Relaxed crystal structures

Hg2CdSe2S (Imm2), relaxed in r2SCAN+rVV10:
{"group": "Imm2", "cell": {"a": 12.823, "b": 4.277, "c": 6.041}, "sites": [["Cd", "2a", 0, 0, 0], ["Hg", "4c", 0.3391, 0, 0.9775], ["S", "2b", 0, 0.5, 0.2282], ["Se", "4c", 0.3351, 0.5, 0.2375]]}
